Relaxed structures from a DFT study of the aqueous cleavage of the Si-H bond of Si(OSiH3)3-H (a cluster model of silicon's native oxide) by water; 3 further explicit waters

They can include metastable forms and fragments. Learned potentials proposed many of the starting structures.

The reactants' complex (18 H, 7 O and 4 Si atoms, singlet), relaxed in B3LYP-D4 in a continuum of water:
29
pbc="F F F"
Si -1.041 -2.709 -0.847
O -0.593 -1.49 -1.859
Si -0.021 -0.01 -2.196
O 1.226 0.357 -1.204
Si 2.692 -0.201 -0.676
O -1.169 1.118 -2.004
Si -2.712 1.484 -1.552
H 0.442 0.004 -3.589
O 1.881 1.273 2.839
O -1.387 0.126 1.159
O 0.255 2.297 0.868
O 0.532 -1.118 2.684
H -2.434 -2.504 -0.389
H -0.124 -2.774 0.313
H -0.957 -3.975 -1.614
H 3.374 0.915 0.014
H 2.487 -1.332 0.257
H 3.499 -0.654 -1.835
H -3.372 2.149 -2.701
H -3.455 0.251 -1.205
H -2.688 2.413 -0.401
H 1.376 1.719 2.114
H 2.805 1.278 2.546
H -2.208 0.19 1.668
H -0.769 -0.395 1.728
H -0.431 1.595 0.994
H 0.671 2.04 0.028
H 1.005 -1.724 2.095
H 1.117 -0.323 2.762

The products' complex (18 H, 7 O and 4 Si atoms, singlet), relaxed in B3LYP-D4 in a continuum of water:
29
pbc="F F F"
Si 2.641 1.071 2.549
O 1.241 0.31 2.131
Si 0.09 0.008 1.034
O 0 1.196 -0.058
Si -0.704 2.502 -0.767
O 0.505 -1.344 0.198
Si 1.322 -2.769 0.449
H 2.904 0.623 -0.873
O -0.247 -1.003 -2.537
O -1.296 -0.199 1.842
O -3.53 -0.369 0.437
O -2.847 -0.211 -2.183
H 2.806 2.303 1.743
H 2.561 1.415 3.987
H 3.786 0.161 2.316
H 0.021 3.724 -0.348
H -0.612 2.347 -2.236
H -2.124 2.599 -0.356
H 1.351 -3.482 -0.846
H 0.612 -3.577 1.468
H 2.699 -2.479 0.909
H 0.082 -1.092 -1.62
H 0.275 -0.281 -2.918
H 3.299 0.016 -0.641
H -2.149 -0.273 1.322
H -4.081 0.409 0.61
H -3.297 -0.312 -0.527
H -3.394 -0.788 -2.737
H -1.916 -0.505 -2.345

An intermediate (18 H, 7 O and 4 Si atoms, singlet), relaxed in B3LYP-D4 in a continuum of water:
29
pbc="F F F"
Si 3.403 0.925 0.495
O 1.803 0.693 0.796
Si 0.559 0.018 -0.106
O 1.624 -0.235 -1.498
Si 1.654 0.336 -3.021
O -0.537 0.275 1.337
Si -0.06 0.663 2.868
H -0.376 0.859 -0.899
O -2.168 -2.746 0.395
O -3.347 0.763 -1.471
O 0.287 -1.649 0.043
O -2.901 -0.323 0.855
H 3.968 1.57 1.707
H 4.12 -0.353 0.267
H 3.629 1.826 -0.663
H 2.983 0.048 -3.621
H 1.429 1.808 -3.071
H 0.613 -0.302 -3.875
H 0.461 2.047 2.976
H -1.282 0.574 3.713
H 0.942 -0.283 3.415
H -2.466 1.044 -1.77
H -3.876 1.577 -1.452
H 0.767 -2.144 -0.638
H -2.185 -3.325 1.173
H -1.225 -2.444 0.303
H -1.913 -0.008 1.091
H -3.132 0.108 -0.034
H -2.775 -1.322 0.685
